Relaxed structures from a DFT study of SiH2Cl adsorbed on Si-terminated HfSi(210) (axes b < c < a)

They can include metastable forms and reference structures, such as a clean host or a free molecule. Learned potentials proposed many of the starting structures, and made any amorphous part.

A slab (ClH2Hf24Si25), relaxed in rev-vdW-DF2 with the first 20 atoms held:
52
Lattice="11.48 0 0 -4.7718 9.3161 0 0 0 22.5" pbc="T T F"
Si 0.788 1.233 6
Si 4.815 4.577 6
Si -1.598 5.891 6
Si 2.429 9.235 6
Hf 9.566 1.217 6.156
Hf 3.223 2.393 6.156
Hf 7.18 5.875 6.156
Hf 0.837 7.051 6.156
Hf 6.514 2.595 6.669
Hf 0.172 3.771 6.669
Hf 4.129 7.253 6.669
Hf -2.214 8.428 6.669
Si 4.923 0.411 6.825
Si 8.95 3.754 6.825
Si 2.537 5.069 6.825
Si 6.564 8.412 6.825
Si 2.329 3.303 8.543
Si 7.395 4.618 8.543
Si -0.057 7.961 8.543
Si 5.009 9.276 8.543
Hf 0.76 1.102 8.735
Hf 4.689 4.61 8.747
Hf 2.306 9.265 8.749
Hf -1.655 5.775 8.775
Hf 4.034 1.333 9.237
Hf 9.17 2.49 9.22
Hf 1.641 6.006 9.245
Hf 6.801 7.146 9.254
Si 6.45 2.52 9.352
Si 0.073 3.779 9.367
Si 4.065 7.176 9.35
Si -2.303 8.43 9.423
Si -0.203 2.041 11.133
Hf 2.246 3.327 11.172
Hf 7.394 4.514 11.185
Hf -0.122 7.98 11.2
Hf 4.981 9.159 11.176
Si 4.969 3.31 11.341
Si 2.577 7.979 11.344
Si -2.512 6.73 11.39
Hf 6.747 1.229 11.614
Hf 4.363 5.889 11.619
Hf 1.557 0.152 11.838
Hf -0.755 4.681 11.759
Si 4.042 1.173 12.03
Si 9.046 2.498 12.039
Si 1.633 5.871 12.057
Si 6.666 7.168 12.062
Si 1.207 3.258 13.564
H -0.308 3.798 13.646
Cl 0.827 1.054 14.231
H 1.618 3.712 14.936

A slab (ClH2Hf24Si25), relaxed in rev-vdW-DF2 with the first 20 atoms held:
52
Lattice="11.48 0 0 -4.7718 9.3161 0 0 0 22.5" pbc="T T F"
Si 0.788 1.233 6
Si 4.815 4.577 6
Si -1.598 5.891 6
Si 2.429 9.235 6
Hf 9.566 1.217 6.156
Hf 3.223 2.393 6.156
Hf 7.18 5.875 6.156
Hf 0.837 7.051 6.156
Hf 6.514 2.595 6.669
Hf 0.172 3.771 6.669
Hf 4.129 7.253 6.669
Hf -2.214 8.428 6.669
Si 4.923 0.411 6.825
Si 8.95 3.754 6.825
Si 2.537 5.069 6.825
Si 6.564 8.412 6.825
Si 2.329 3.303 8.543
Si 7.395 4.618 8.543
Si -0.057 7.961 8.543
Si 5.009 9.276 8.543
Hf 2.307 9.288 8.74
Hf 0.733 1.115 8.761
Hf 4.689 4.612 8.767
Hf -1.647 5.775 8.752
Hf 4.036 1.35 9.248
Hf 1.641 5.99 9.21
Hf 6.804 7.129 9.231
Hf 9.179 2.491 9.256
Si 0.07 3.763 9.35
Si -2.312 8.431 9.348
Si 6.461 2.531 9.406
Si 4.083 7.173 9.389
Hf 2.243 3.374 11.182
Hf 7.37 4.572 11.192
Hf -0.155 8.018 11.175
Si 2.526 7.962 11.166
Hf 4.985 9.212 11.171
Si -2.528 6.761 11.333
Si -0.139 2.107 11.372
Si 4.958 3.357 11.388
Hf 1.6 0.114 11.629
Hf -0.799 4.773 11.614
Hf 6.796 1.2 11.77
Hf 4.332 5.971 11.822
Si 1.56 5.888 12.007
Si 6.695 7.235 12.027
Si 3.994 1.225 12.071
Si 9.048 2.63 12.053
Si 3.983 9.229 13.595
H 7.204 0.328 13.678
Cl 3.86 6.999 14.284
H 9.137 0.456 14.941

A slab (ClH2Hf24Si25), relaxed in rev-vdW-DF2 with the first 20 atoms held:
52
Lattice="11.48 0 0 -4.7718 9.3161 0 0 0 22.5" pbc="T T F"
Si 0.788 1.233 6
Si 4.815 4.577 6
Si -1.598 5.891 6
Si 2.429 9.235 6
Hf 9.566 1.217 6.156
Hf 3.223 2.393 6.156
Hf 7.18 5.875 6.156
Hf 0.837 7.051 6.156
Hf 6.514 2.595 6.669
Hf 0.172 3.771 6.669
Hf 4.129 7.253 6.669
Hf -2.214 8.428 6.669
Si 4.923 0.411 6.825
Si 8.95 3.754 6.825
Si 2.537 5.069 6.825
Si 6.564 8.412 6.825
Si 2.329 3.303 8.543
Si 7.395 4.618 8.543
Si -0.057 7.961 8.543
Si 5.009 9.276 8.543
Hf -1.628 5.761 8.727
Hf 0.736 1.113 8.777
Hf 4.688 4.614 8.75
Hf 2.297 9.272 8.754
Hf 4.03 1.353 9.243
Hf 1.645 5.999 9.235
Hf 6.79 7.154 9.226
Hf 9.183 2.487 9.251
Si 6.45 2.525 9.351
Si 0.079 3.775 9.413
Si 4.064 7.183 9.354
Si -2.302 8.433 9.36
Si -2.573 6.702 11.131
Hf 2.259 3.34 11.192
Hf 7.368 4.516 11.175
Hf -0.136 8.01 11.211
Hf 5.004 9.178 11.188
Si 4.963 3.34 11.349
Si 2.585 7.975 11.344
Si -0.14 2.087 11.375
Hf 6.74 1.244 11.623
Hf 4.366 5.905 11.621
Hf 1.619 0.043 11.714
Hf -0.842 4.793 11.819
Si 1.646 5.838 12.023
Si 3.989 1.257 12.059
Si 9.044 2.517 12.065
Si 6.681 7.174 12.065
H -0.067 7.897 13.214
Si -1.599 8.12 13.596
Cl -1.598 5.824 14.145
H -1.274 8.541 15.007

A slab (ClH2Hf24Si25), relaxed in rev-vdW-DF2 with the first 20 atoms held:
52
Lattice="11.48 0 0 -4.7718 9.3161 0 0 0 22.5" pbc="T T F"
Si 0.788 1.233 6
Si 4.815 4.577 6
Si -1.598 5.891 6
Si 2.429 9.235 6
Hf 9.566 1.217 6.156
Hf 3.223 2.393 6.156
Hf 7.18 5.875 6.156
Hf 0.837 7.051 6.156
Hf 6.514 2.595 6.669
Hf 0.172 3.771 6.669
Hf 4.129 7.253 6.669
Hf -2.214 8.428 6.669
Si 4.923 0.411 6.825
Si 8.95 3.754 6.825
Si 2.537 5.069 6.825
Si 6.564 8.412 6.825
Si 2.329 3.303 8.543
Si 7.395 4.618 8.543
Si -0.057 7.961 8.543
Si 5.009 9.276 8.543
Hf 4.685 4.612 8.748
Hf 0.729 1.103 8.79
Hf -1.657 5.776 8.763
Hf 2.299 9.269 8.753
Hf 4.026 1.336 9.238
Hf 1.649 6.002 9.243
Hf 6.797 7.138 9.228
Si 6.455 2.522 9.345
Hf 9.19 2.482 9.258
Si 0.083 3.784 9.326
Si 4.07 7.179 9.354
Si -2.312 8.424 9.389
Si -0.142 2.145 11.228
Hf 2.248 3.343 11.183
Hf 7.367 4.527 11.178
Hf -0.142 7.996 11.185
Si 4.954 3.32 11.33
Si -2.529 6.745 11.347
Si 2.552 7.976 11.338
Hf 4.978 9.158 11.261
Hf 6.726 1.242 11.609
Hf -0.79 4.76 11.615
Hf 4.343 5.888 11.619
Hf 1.57 0.096 11.778
Si 4.008 1.2 12.047
Si 6.661 7.108 11.987
Si 9.03 2.578 12.058
Si 1.602 5.859 12.069
Si 10.799 0.991 13.417
H 5.033 9.084 13.441
Cl 1.228 0.041 14.348
H -0.884 1.849 14.609

A slab (ClH2Hf24Si25), relaxed in rev-vdW-DF2 with the first 20 atoms held:
52
Lattice="11.48 0 0 -4.7718 9.3161 0 0 0 22.5" pbc="T T F"
Si 0.788 1.233 6
Si 4.815 4.577 6
Si -1.598 5.891 6
Si 2.429 9.235 6
Hf 9.566 1.217 6.156
Hf 3.223 2.393 6.156
Hf 7.18 5.875 6.156
Hf 0.837 7.051 6.156
Hf 6.514 2.595 6.669
Hf 0.172 3.771 6.669
Hf 4.129 7.253 6.669
Hf -2.214 8.428 6.669
Si 4.923 0.411 6.825
Si 8.95 3.754 6.825
Si 2.537 5.069 6.825
Si 6.564 8.412 6.825
Si 2.329 3.303 8.543
Si 7.395 4.618 8.543
Si -0.057 7.961 8.543
Si 5.009 9.276 8.543
Hf 0.737 1.106 8.753
Hf 4.685 4.611 8.751
Hf -1.649 5.769 8.754
Hf 2.295 9.271 8.751
Hf 4.025 1.335 9.242
Hf 9.171 2.487 9.231
Hf 1.647 6 9.246
Hf 6.803 7.143 9.239
Si 0.071 3.77 9.348
Si 6.448 2.524 9.355
Si 4.071 7.182 9.356
Si -2.304 8.419 9.375
Si -0.148 2.131 11.249
Hf 2.245 3.346 11.182
Hf 7.378 4.523 11.178
Hf -0.135 7.999 11.187
Hf 5.008 9.193 11.239
Si 4.953 3.318 11.347
Si -2.526 6.742 11.345
Si 2.572 7.983 11.364
Hf 6.747 1.246 11.631
Hf -0.802 4.749 11.643
Hf 4.351 5.899 11.626
Hf 1.561 0.101 11.702
Si 9.032 2.577 12.02
Si 6.664 7.133 12.014
Si 3.993 1.194 12.06
Si 1.603 5.855 12.058
H 1.121 0.183 13.684
Si 10.996 0.233 13.713
H 6.028 8.525 14.788
Cl -0.602 2.028 14.871
